Relaxed point defects in ZnSiCu2Te4 (I-42m)

Each is one defect in a periodic cell, named by the atoms that it adds and removes. Nearby atoms may have rearranged, and its site needn't be the most stable one. Unless it was free, the lattice is the bulk crystal's, which may come from another functional.

Cu in place of one Si atom (Cu13Si5Te24Zn6, charge -2, atomic moments summing to 0.8 μB), relaxed in r2SCAN:
48
Lattice="2.99 -8.9701 -5.948 2.99 8.9701 -5.948 8.9701 -2.99 5.948" pbc="T T T"
Zn 5.98 -0.021 -11.829
Cu 6.026 -2.999 -8.935
Cu 8.97 -0.048 -8.929
Cu 5.913 2.995 -8.929
Te 4.533 -4.524 -7.491
Te 7.406 -1.437 -7.521
Te 4.547 1.425 -7.515
Si 5.979 -5.985 -5.96
Zn 8.901 -2.924 -6.041
Zn 3.081 2.932 -6.029
Zn 3.029 -2.938 -5.877
Cu 5.974 -0.016 -5.933
Si 11.933 0.005 -5.949
Si 5.991 5.956 -5.941
Zn 8.913 2.927 -5.846
Te 4.541 -7.407 -4.379
Te 7.413 -4.511 -4.419
Te 13.384 -4.538 -4.354
Te 4.52 -1.452 -4.412
Te 10.464 -1.434 -4.438
Te 7.418 1.43 -4.406
Te 4.554 4.501 -4.414
Cu 8.951 -5.965 -2.975
Cu 5.908 -3.008 -2.966
Cu 11.938 -2.919 -2.976
Cu 2.98 -0.053 -2.971
Cu 8.974 0.051 -2.972
Cu 6.049 2.994 -2.967
Cu 11.957 2.989 -2.965
Te 7.537 -1.562 -1.586
Te 4.436 1.548 -1.577
Te 10.429 -10.424 -1.512
Te 7.505 -7.52 -1.544
Te 4.426 -4.48 -1.512
Te 10.422 -4.424 -1.545
Te 1.523 -1.55 -1.492
Te 10.433 1.541 -1.505
Te 7.537 4.457 -1.511
Zn 5.989 -0.012 -0.062
Si 8.986 -2.979 -0.002
Si 8.983 2.998 0.008
Te 10.396 -7.505 1.51
Te 7.537 -4.429 1.531
Te 4.469 -1.536 1.515
Te 10.446 -1.538 1.536
Te 7.507 1.541 1.528
Cu 5.994 -2.986 2.97
Cu 8.977 -0.006 2.968

Zn in place of one Te atom (Cu12Si6Te23Zn7, charge -2), relaxed in r2SCAN:
48
Lattice="2.99 -8.9701 -5.948 2.99 8.9701 -5.948 8.9701 -2.99 5.948" pbc="T T T"
Cu 5.912 -3.015 -8.999
Cu 8.788 -0.026 -8.865
Cu 5.908 2.776 -8.898
Te 4.549 -4.527 -7.484
Te 7.331 -1.503 -7.487
Te 4.431 1.363 -7.446
Zn 9.044 -2.93 -5.991
Si 5.968 -6.024 -5.867
Zn 3.029 -3.019 -5.927
Si 5.953 -0.021 -5.923
Zn 3.145 -8.749 -5.591
Te 7.53 -4.446 -4.521
Te 10.534 -1.397 -4.45
Te 4.544 4.578 -4.485
Te 13.354 -4.526 -4.447
Te 4.512 -1.452 -4.357
Te 7.438 1.459 -4.442
Zn 4.646 -7.309 -4.311
Cu 8.919 -5.975 -3.037
Cu 6.003 -3.061 -3.027
Cu 11.87 -3.043 -2.996
Cu 2.971 0.027 -2.951
Cu 8.95 -0.008 -2.981
Cu 5.995 3.043 -3.038
Te 7.404 -7.516 -1.676
Te 4.454 -4.625 -1.718
Te 7.484 -1.567 -1.551
Te 4.468 1.607 -1.59
Te 10.411 1.557 -1.561
Te 7.555 4.478 -1.602
Te 10.503 -10.466 -1.48
Te 10.376 -4.497 -1.519
Te 1.458 -1.42 -1.477
Si 9.017 -8.915 -0.086
Zn 5.984 -5.992 -0.1
Si 3.026 -2.953 -0.147
Si 8.957 -2.995 -0.015
Zn 5.934 0.044 -0.038
Zn 11.937 0.029 0.015
Si 8.945 2.998 -0.017
Te 7.484 -4.431 1.507
Te 10.393 -1.53 1.535
Te 4.353 -1.414 1.54
Te 7.502 1.528 1.52
Te 10.501 -7.552 1.598
Cu 5.99 -2.869 2.916
Cu 9.01 -5.938 2.966
Cu 8.955 0.015 2.997

Zn in place of one Te atom (Cu12Si6Te23Zn7, charge -1, atomic moments summing to 0.5 μB), relaxed in r2SCAN:
48
Lattice="2.99 -8.9701 -5.948 2.99 8.9701 -5.948 8.9701 -2.99 5.948" pbc="T T T"
Zn 6.068 0.129 -11.566
Cu 5.93 -3.013 -8.991
Cu 8.837 -0.021 -8.88
Cu 5.92 2.829 -8.909
Te 4.568 -4.545 -7.494
Te 7.343 -1.48 -7.499
Te 4.456 1.377 -7.465
Zn 3.045 -3.011 -5.976
Zn 9.024 -2.933 -5.988
Si 5.984 -6.007 -5.85
Si 5.956 -0.014 -5.931
Te 7.511 -4.433 -4.482
Te 4.539 4.56 -4.466
Zn 4.602 -7.356 -4.39
Te 13.337 -4.553 -4.426
Te 4.512 -1.444 -4.375
Te 10.524 -1.397 -4.445
Te 7.434 1.458 -4.44
Cu 8.936 -5.961 -3.038
Cu 5.991 -3.023 -3.002
Cu 11.881 -3.025 -2.996
Cu 2.98 0.028 -2.955
Cu 8.953 0.002 -2.98
Cu 5.995 3.031 -3.031
Te 4.421 -4.53 -1.653
Te 7.456 -7.511 -1.648
Te 4.462 1.606 -1.575
Te 10.418 1.557 -1.567
Te 7.543 4.475 -1.595
Te 10.468 -10.44 -1.489
Te 10.385 -4.478 -1.528
Te 1.493 -1.461 -1.493
Te 7.497 -1.549 -1.544
Si 8.99 -8.939 -0.066
Zn 5.975 -5.985 -0.067
Si 2.982 -2.971 -0.095
Si 8.962 -2.99 -0.011
Zn 5.95 0.049 -0.035
Zn 11.935 0.013 0.001
Si 8.942 2.99 -0.029
Te 10.495 -7.563 1.541
Te 7.5 -4.433 1.521
Te 10.396 -1.53 1.542
Te 4.352 -1.449 1.518
Te 7.508 1.535 1.524
Cu 5.984 -2.891 2.924
Cu 9.024 -5.957 2.958
Cu 8.955 0.017 2.994

Si in place of one Te atom (Cu12Si7Te23Zn6, charge -1, atomic moments summing to 0.6 μB), relaxed in r2SCAN:
48
Lattice="2.99 -8.9701 -5.948 2.99 8.9701 -5.948 8.9701 -2.99 5.948" pbc="T T T"
Cu 5.954 -2.989 -8.923
Te 4.555 -4.553 -7.464
Te 7.427 -1.438 -7.504
Te 4.547 1.443 -7.504
Zn 3.023 -3.011 -5.959
Zn 8.952 -3.011 -5.953
Si 5.981 -0.009 -5.956
Zn 3.015 2.986 -5.944
Zn 3.207 -8.766 -5.796
Si 5.845 -6.118 -5.814
Si 4.551 -7.416 -4.369
Te 7.414 -4.548 -4.446
Te 13.434 -4.509 -4.446
Te 4.535 -1.439 -4.402
Te 10.515 -1.445 -4.428
Te 7.419 1.449 -4.405
Te 4.544 4.552 -4.413
Cu 5.834 -8.832 -3.059
Cu 3.131 -6.128 -3.077
Cu 8.954 -5.97 -2.993
Cu 5.989 -3.015 -2.991
Cu 11.965 -3.005 -2.986
Cu 2.989 0.005 -2.965
Cu 8.965 -0.009 -2.981
Cu 5.963 2.986 -2.96
Te 7.509 -7.537 -1.572
Te 4.423 -4.462 -1.571
Te 7.532 4.44 -1.556
Te 10.432 -10.432 -1.529
Te 10.423 -4.451 -1.539
Te 7.511 -1.554 -1.539
Te 1.529 -1.535 -1.536
Te 10.421 1.533 -1.539
Te 4.409 1.558 -1.516
Si 8.986 -8.972 -0.028
Zn 5.971 -5.996 -0.04
Si 2.991 -2.98 -0.036
Si 8.981 -2.991 -0.009
Zn 5.959 0.023 -0.018
Si 8.985 3.005 0.006
Te 7.515 -4.44 1.528
Te 10.412 -1.533 1.548
Te 7.525 1.551 1.53
Te 10.474 -7.571 1.557
Te 4.379 -1.481 1.552
Cu 5.966 -2.953 2.946
Cu 8.992 -5.997 2.957
Cu 8.964 0.02 2.995

Si in place of one Cu atom (Cu11Si7Te24Zn6, charge +3), loosely relaxed in r2SCAN:
48
Lattice="2.99 -8.9701 -5.948 2.99 8.9701 -5.948 8.9701 -2.99 5.948" pbc="T T T"
Cu 5.969 -2.987 -8.922
Cu 8.99 -0.007 -8.852
Si 5.978 2.989 -8.916
Te 4.52 -4.54 -7.52
Te 7.44 -1.479 -7.487
Te 4.487 1.433 -7.486
Si 6.018 -5.884 -5.975
Zn 3.125 -2.909 -6.01
Si 11.948 -0.119 -5.979
Zn 9.002 -3.011 -5.949
Si 6.086 -0.021 -5.925
Zn 9.058 2.872 -5.885
Si 5.887 6.017 -5.9
Te 4.543 -7.459 -4.406
Te 13.384 -4.568 -4.399
Te 7.458 -4.53 -4.388
Te 4.547 -1.378 -4.405
Te 10.48 -1.439 -4.392
Te 7.412 1.479 -4.37
Te 4.516 4.52 -4.381
Cu 9.016 -5.975 -2.988
Cu 5.992 -2.98 -3.038
Cu 11.943 -2.993 -3.027
Cu 2.977 0.023 -2.974
Cu 8.924 -0.006 -2.969
Cu 5.953 2.993 -2.923
Cu 11.946 2.992 -2.923
Te 10.437 -10.436 -1.586
Te 10.369 1.543 -1.554
Te 7.603 -7.531 -1.534
Te 4.475 -4.416 -1.534
Te 10.445 -4.436 -1.539
Te 7.49 -1.561 -1.539
Te 1.532 -1.518 -1.545
Te 4.396 1.543 -1.51
Te 7.521 4.442 -1.549
Si 8.972 -2.99 -0.018
Zn 5.978 0.006 0.001
Zn 11.866 0.111 0.042
Si 8.935 2.985 -0.009
Zn 11.83 5.899 -0.044
Te 10.418 -7.491 1.537
Te 7.538 -4.449 1.529
Te 10.422 -1.552 1.523
Te 4.425 -1.545 1.543
Te 7.518 1.529 1.528
Cu 8.98 -0.006 2.931
Cu 5.979 -3.007 2.955

Si in place of one Cu atom (Cu11Si7Te24Zn6, charge +2, atomic moments summing to 0.7 μB), relaxed in r2SCAN:
48
Lattice="2.99 -8.9701 -5.948 2.99 8.9701 -5.948 8.9701 -2.99 5.948" pbc="T T T"
Cu 5.968 -2.986 -8.921
Cu 8.968 -0.013 -8.869
Si 5.964 2.993 -8.921
Te 4.525 -4.546 -7.52
Te 7.43 -1.477 -7.479
Te 4.453 1.361 -7.403
Si 6.023 -5.927 -5.994
Zn 3.082 -2.912 -6.025
Si 11.92 -0.062 -6.001
Zn 9.001 -3.001 -5.946
Si 6.046 -0.044 -5.903
Zn 9.047 2.905 -5.866
Si 5.928 6.021 -5.897
Te 4.593 -7.499 -4.482
Te 13.397 -4.554 -4.404
Te 7.443 -4.531 -4.408
Te 4.533 -1.428 -4.381
Te 10.494 -1.428 -4.404
Te 7.422 1.453 -4.37
Te 4.528 4.536 -4.38
Cu 8.983 -5.981 -2.997
Cu 6.001 -2.987 -3.014
Cu 11.942 -2.993 -3.031
Cu 2.983 0.016 -2.968
Cu 8.951 -0.004 -2.96
Cu 5.973 2.995 -2.955
Cu 8.965 5.973 -2.98
Cu 11.942 2.988 -2.935
Te 10.423 -10.421 -1.571
Te 7.533 -7.514 -1.56
Te 10.42 -4.432 -1.566
Te 1.542 -1.543 -1.554
Te 4.522 -4.375 -1.45
Te 7.514 -1.555 -1.539
Te 4.437 1.539 -1.541
Te 10.395 1.537 -1.534
Te 7.521 4.439 -1.547
Si 8.977 -2.994 -0.013
Zn 5.986 0 0.002
Si 8.95 2.989 -0.008
Zn 11.872 5.919 -0.044
Zn 11.893 0.075 0.065
Te 10.351 -7.432 1.436
Te 10.417 -1.554 1.544
Te 7.52 1.54 1.532
Te 7.536 -4.43 1.551
Te 4.437 -1.534 1.561
Cu 8.969 -0.005 2.942

Zn in place of one Cu atom (Cu31Si16Te64Zn17, charge +1), relaxed in r2SCAN:
128
Lattice="0 -11.9601 -11.8961 -11.9601 0 -11.8961 11.9601 0 -11.8961" pbc="T T T"
Te -1.495 -10.547 -31.227
Zn 3.043 -9.016 -29.703
Te -4.539 -10.518 -28.19
Te 1.453 -10.511 -28.18
Te -1.453 -7.43 -28.18
Cu -2.988 -11.959 -26.761
Cu 0.001 -8.969 -26.751
Cu 2.989 -5.982 -26.76
Te -7.529 -10.416 -25.335
Te -1.546 -10.415 -25.328
Te 4.44 -10.413 -25.332
Te -4.437 -7.528 -25.33
Te 1.548 -7.525 -25.327
Te -1.545 -4.434 -25.331
Zn 0.004 -11.958 -23.793
Si -2.987 -8.967 -23.786
Si 2.991 -8.975 -23.787
Si 8.954 -9.003 -23.81
Zn -0.003 -5.983 -23.793
Zn 5.974 -5.984 -23.795
Si 2.99 -2.997 -23.785
Te -10.382 -10.476 -22.303
Te -4.434 -10.418 -22.251
Te 4.434 -7.523 -22.252
Te -1.548 -1.559 -22.251
Te 1.542 -10.417 -22.249
Te 7.515 -10.418 -22.249
Te -7.514 -7.523 -22.247
Te -1.541 -7.524 -22.248
Te -4.439 -4.44 -22.248
Te 1.542 -4.442 -22.248
Cu -2.987 -11.958 -20.817
Cu -5.971 -8.971 -20.819
Cu 0.001 -8.971 -20.818
Cu 5.97 -8.972 -20.82
Cu -2.987 -5.981 -20.82
Cu 2.99 -5.982 -20.817
Cu 8.956 -5.964 -20.796
Cu -0.001 -2.999 -20.819
Cu 5.981 -2.992 -20.815
Cu 3.01 -0.018 -20.795
Te -7.407 -10.521 -19.384
Te -1.44 -10.518 -19.387
Te 4.533 -10.517 -19.387
Te -4.532 -7.424 -19.388
Te 1.444 -7.424 -19.388
Te 7.41 -7.421 -19.388
Te -7.422 -4.533 -19.384
Te -1.444 -4.539 -19.385
Te 4.538 -4.54 -19.389
Te 1.447 -1.455 -19.39
Te -4.535 -1.446 -19.385
Te -10.463 -7.393 -19.333
Zn -2.986 -8.975 -17.854
Zn 2.988 -8.968 -17.853
Zn -2.987 -2.997 -17.853
Si 5.977 -11.959 -17.845
Zn 8.917 -8.925 -17.808
Si -5.974 -5.982 -17.845
Si 0.005 -5.98 -17.843
Si 5.976 -5.972 -17.834
Si 11.926 -5.963 -17.818
Zn 3.002 -2.999 -17.847
Si 0.038 -0.02 -17.819
Si 5.989 -0.013 -17.834
Te -4.532 -10.514 -16.307
Te 1.449 -10.515 -16.309
Te -7.42 -7.423 -16.293
Te -1.449 -7.425 -16.31
Te 4.533 -7.428 -16.306
Te -10.514 -4.541 -16.303
Te -4.533 -4.532 -16.303
Te 1.448 -4.528 -16.306
Te 7.429 -4.531 -16.302
Te 4.531 -1.451 -16.302
Te -7.425 -1.448 -16.303
Te -1.446 -1.44 -16.304
Cu -5.973 -8.973 -14.867
Cu 0.001 -8.97 -14.887
Cu 5.978 -8.968 -14.868
Cu -2.989 -5.981 -14.877
Cu 2.995 -5.972 -14.88
Cu 8.962 -5.976 -14.86
Cu -5.979 -2.99 -14.87
Cu 0.004 -2.986 -14.874
Cu 5.981 -2.991 -14.87
Cu 11.959 -2.994 -14.872
Cu 2.998 -0.005 -14.86
Cu 8.965 -0.009 -14.881
Te -1.543 -10.417 -13.456
Te 1.546 -7.525 -13.456
Te -4.426 -7.526 -13.437
Te -7.525 -4.433 -13.44
Te -1.55 -4.427 -13.448
Te 4.437 -4.437 -13.438
Te -10.405 -1.555 -13.448
Te -4.431 -1.549 -13.439
Te 1.547 -1.547 -13.433
Te 7.526 -1.547 -13.438
Si 3.012 -8.94 -11.915
Zn 5.987 -5.975 -11.904
Zn 0.05 -5.929 -11.944
Si -2.986 -2.987 -11.889
Si 3.004 -2.983 -11.898
Si 8.961 -2.999 -11.898
Zn 11.913 -0.055 -11.944
Zn -5.97 0.001 -11.899
Zn 5.976 -0.01 -11.906
Te -1.574 -7.467 -10.406
Te -4.441 -4.437 -10.357
Te 1.548 -4.423 -10.356
Te -7.517 -1.546 -10.357
Te -1.542 -1.54 -10.353
Te 4.439 -1.54 -10.352
Zn 0.002 -8.971 -8.927
Cu 3.007 -5.965 -8.945
Cu 0.001 -2.982 -8.923
Cu 5.981 -2.989 -8.925
Cu 2.989 0.001 -8.924
Cu 8.956 -0.014 -8.945
Te -1.443 -4.528 -7.492
Te -4.533 -1.444 -7.493
Te 1.446 -1.443 -7.49
Zn 2.989 -2.986 -5.955
Zn -2.997 -2.985 -5.949
Si -0.001 -0.002 -5.947
Te -1.446 -1.453 -4.41
Cu 2.99 0 -2.981

Cu in place of one Zn atom (Cu33Si16Te64Zn15, charge -1), relaxed in r2SCAN:
128
Lattice="0 -11.9601 -11.8961 -11.9601 0 -11.8961 11.9601 0 -11.8961" pbc="T T T"
Te -1.442 -10.52 -31.296
Zn -2.981 -8.98 -29.755
Te -4.537 -10.512 -28.205
Te 1.447 -10.512 -28.206
Te -1.45 -7.425 -28.204
Cu 0.001 -8.967 -26.771
Cu -2.989 -5.977 -26.762
Te -7.536 -10.407 -25.33
Te -1.546 -10.412 -25.336
Te 4.438 -10.414 -25.335
Te -4.434 -7.528 -25.334
Te 1.545 -7.523 -25.334
Te -1.553 -4.426 -25.328
Si -8.992 -8.992 -23.757
Si -2.99 -8.969 -23.787
Si 2.992 -8.97 -23.793
Zn 0 -5.963 -23.796
Si -2.969 -2.968 -23.757
Te -10.456 -10.456 -22.297
Te -4.441 -10.418 -22.253
Te 1.541 -10.417 -22.252
Te 7.532 -10.412 -22.261
Te -7.521 -7.519 -22.254
Te -1.543 -7.519 -22.252
Te 4.435 -7.523 -22.254
Te -4.443 -4.439 -22.254
Te 1.544 -4.426 -22.26
Te -1.506 -1.504 -22.297
Cu 2.992 -11.958 -20.816
Cu -8.983 -11.944 -20.847
Cu -11.945 -8.987 -20.846
Cu -5.984 -8.969 -20.818
Cu -0.001 -8.968 -20.816
Cu 5.984 -8.971 -20.829
Cu -8.969 -5.983 -20.817
Cu -2.992 -5.976 -20.818
Cu 2.987 -5.973 -20.828
Cu -5.98 -2.99 -20.816
Cu -0.02 -2.974 -20.845
Te -7.432 -10.522 -19.396
Te -1.444 -10.515 -19.382
Te 4.541 -10.514 -19.384
Te -10.523 -7.431 -19.396
Te -4.534 -7.425 -19.384
Te 1.444 -7.417 -19.386
Te 7.426 -7.423 -19.391
Te -7.427 -4.534 -19.381
Te -1.439 -4.528 -19.396
Te 4.536 -4.535 -19.389
Te -4.53 -1.438 -19.395
Te 1.44 -1.44 -19.401
Zn -8.969 -8.971 -17.861
Zn -2.992 -2.991 -17.86
Zn 2.98 -2.982 -17.86
Si 0 0 -17.852
Si -5.979 -11.948 -17.841
Zn -2.991 -8.969 -17.841
Zn 2.984 -8.974 -17.847
Si -11.949 -5.981 -17.841
Si -5.979 -5.98 -17.842
Si -0.012 -5.979 -17.842
Si 5.982 -5.98 -17.843
Si -5.982 -0.012 -17.84
Te -4.524 -10.517 -16.295
Te 1.446 -10.511 -16.296
Te -7.431 -7.43 -16.309
Te -1.444 -7.436 -16.295
Te 4.532 -7.426 -16.303
Te -10.518 -4.523 -16.296
Te -4.532 -4.529 -16.309
Te 1.446 -4.533 -16.309
Te 7.428 -4.531 -16.303
Te -7.441 -1.441 -16.292
Te -1.449 -1.447 -16.309
Te 4.533 -1.448 -16.31
Cu -5.975 -8.967 -14.873
Cu 5.976 -8.973 -14.867
Cu -8.969 -5.976 -14.874
Cu -2.992 -5.982 -14.874
Cu 2.987 -5.981 -14.868
Cu -5.985 -2.991 -14.873
Cu 0 -2.989 -14.875
Cu 5.985 -2.984 -14.868
Cu -2.992 0 -14.875
Cu 2.992 0.001 -14.875
Cu -2.973 -11.943 -14.849
Cu -0.014 -8.982 -14.847
Cu -11.945 -2.979 -14.848
Cu -8.991 -0.014 -14.845
Te -1.499 -10.458 -13.395
Te -4.435 -7.522 -13.433
Te 1.553 -7.533 -13.433
Te -7.524 -4.437 -13.433
Te -1.544 -4.435 -13.44
Te 4.434 -4.43 -13.441
Te 7.537 -1.55 -13.434
Te -10.461 -1.503 -13.395
Te -4.437 -1.545 -13.439
Te 1.548 -1.546 -13.438
Si -2.962 -8.996 -11.931
Zn -5.979 -5.982 -11.912
Zn 0.001 -5.997 -11.903
Zn 5.979 -5.979 -11.897
Si -8.996 -2.965 -11.93
Si -2.99 -2.991 -11.898
Si 2.993 -2.99 -11.89
Zn -5.998 0.001 -11.903
Zn -0.001 0 -11.902
Zn 6 -0.001 -11.903
Te -1.546 -7.532 -10.365
Te -4.437 -4.437 -10.358
Te 1.541 -4.438 -10.356
Te -7.533 -1.546 -10.366
Te -1.544 -1.542 -10.357
Te 4.44 -1.539 -10.357
Cu -2.985 -5.984 -8.933
Cu -5.984 -2.987 -8.932
Cu -0.001 -2.991 -8.921
Cu -2.991 0.001 -8.921
Cu 8.982 -0.016 -8.95
Te -1.445 -4.54 -7.488
Te -4.54 -1.443 -7.489
Te 1.444 -1.442 -7.488
Zn -2.983 -2.983 -5.949
Zn 2.989 -2.989 -5.944
Si 0.001 0.001 -5.937
Te -1.445 -1.446 -4.399
Cu 0 -0.001 -0.007
